Relaxed structures: P-3m1 TiTe2(0001) on Fm-3m NaI(100)

5 cells of TiTe2(0001) on 3 of NaI(100), with [1-100] along [001]; the film is strained by +1.2% and −2.6% in the plane and +1.0% along its normal. The learned potential PET-MAD placed the film on the substrate, for up to three pairs of terminations. DFT then relaxed up to 6 Å on each side of the interface, with the rest of the substrate held and the rest of the film rigid, and the same atoms of each slab alone.

The interface (18 I, 18 Na, 20 Te and 10 Ti atoms), relaxed in r2SCAN+rVV10:
66
Lattice="4.512 4.512 0 -9.0239 4.512 0 0 0 43.2" pbc="T T F"
I -9.018 4.511 6.82
I -4.506 4.511 6.82
I 0.006 4.511 6.82
Na -2.249 2.256 6.993
Na -6.761 6.768 6.993
Na -2.249 6.768 6.993
Na -9.012 4.517 10.03
Na -4.5 4.517 10.03
Na 0.012 4.517 10.03
I -2.253 2.257 10.096
I -6.765 6.769 10.096
I -2.253 6.769 10.096
I 0 0 13.253
Na -2.256 2.256 13.253
Na 2.256 2.256 13.253
I -4.512 4.512 13.253
I 0 4.512 13.253
Na -2.256 6.768 13.253
Na 0 0 16.443
I -2.256 2.256 16.443
I 2.256 2.256 16.443
Na -4.512 4.512 16.443
Na 0 4.512 16.443
I -2.256 6.768 16.443
Na 2.244 2.248 19.619
Na -2.252 2.265 19.625
I -4.51 4.518 19.61
I 0.004 4.52 19.611
I 4.5 4.505 19.61
Na -2.253 6.773 19.623
I 2.21 2.221 22.785
I -2.241 2.287 22.804
Na -4.504 4.53 22.756
Na 0.014 4.538 22.759
Na 4.471 4.482 22.751
I -2.242 6.785 22.8
Te -6.56 4.206 26.35
Te -2.96 5.086 26.348
Te 0.649 5.986 26.349
Te -0.231 2.386 26.35
Te -5.641 7.817 26.355
Ti -4.478 3.569 28.07
Ti -0.872 4.47 28.069
Ti 2.746 5.382 28.068
Ti -7.174 6.29 28.073
Ti -3.562 7.185 28.069
Te -2.391 2.954 29.776
Te 1.225 3.864 29.777
Te -8.697 4.767 29.776
Te -5.088 5.665 29.776
Te -1.486 6.561 29.777
Te -0.323 2.311 33.053
Te -6.64 4.115 33.053
Te -3.03 5.018 33.053
Te 0.579 5.92 33.053
Te -5.737 7.725 33.053
Ti -4.55 3.492 34.768
Ti -0.94 4.394 34.768
Ti 2.67 5.297 34.768
Ti -7.257 6.199 34.768
Ti -3.647 7.101 34.768
Te -2.46 2.883 36.492
Te 1.15 3.786 36.492
Te -8.776 4.688 36.492
Te -5.167 5.59 36.492
Te -1.557 6.493 36.492

The strained slab of P-3m1 TiTe2(0001) alone (20 Te and 10 Ti atoms), relaxed in r2SCAN+rVV10:
30
Lattice="4.512 4.512 0 -9.0239 4.512 0 0 0 24" pbc="T T F"
Te -0.236 2.398 6.938
Te -6.553 4.203 6.939
Te -2.943 5.106 6.938
Te 0.666 6.008 6.938
Te -5.651 7.813 6.938
Ti -4.469 3.585 8.663
Ti -0.859 4.489 8.663
Ti 2.751 5.391 8.664
Ti -7.176 6.293 8.664
Ti -3.567 7.196 8.663
Te -2.378 2.969 10.367
Te 1.231 3.871 10.367
Te -8.695 4.773 10.368
Te -5.085 5.675 10.367
Te -1.476 6.578 10.368
Te -0.299 2.339 13.594
Te -6.616 4.144 13.594
Te -3.007 5.046 13.594
Te 0.603 5.948 13.594
Te -5.714 7.753 13.594
Ti -4.526 3.52 15.309
Ti -0.916 4.423 15.309
Ti 2.693 5.325 15.309
Ti -7.233 6.228 15.309
Ti -3.623 7.13 15.309
Te -2.436 2.912 17.033
Te 1.174 3.814 17.033
Te -8.752 4.716 17.033
Te -5.143 5.619 17.033
Te -1.533 6.521 17.033
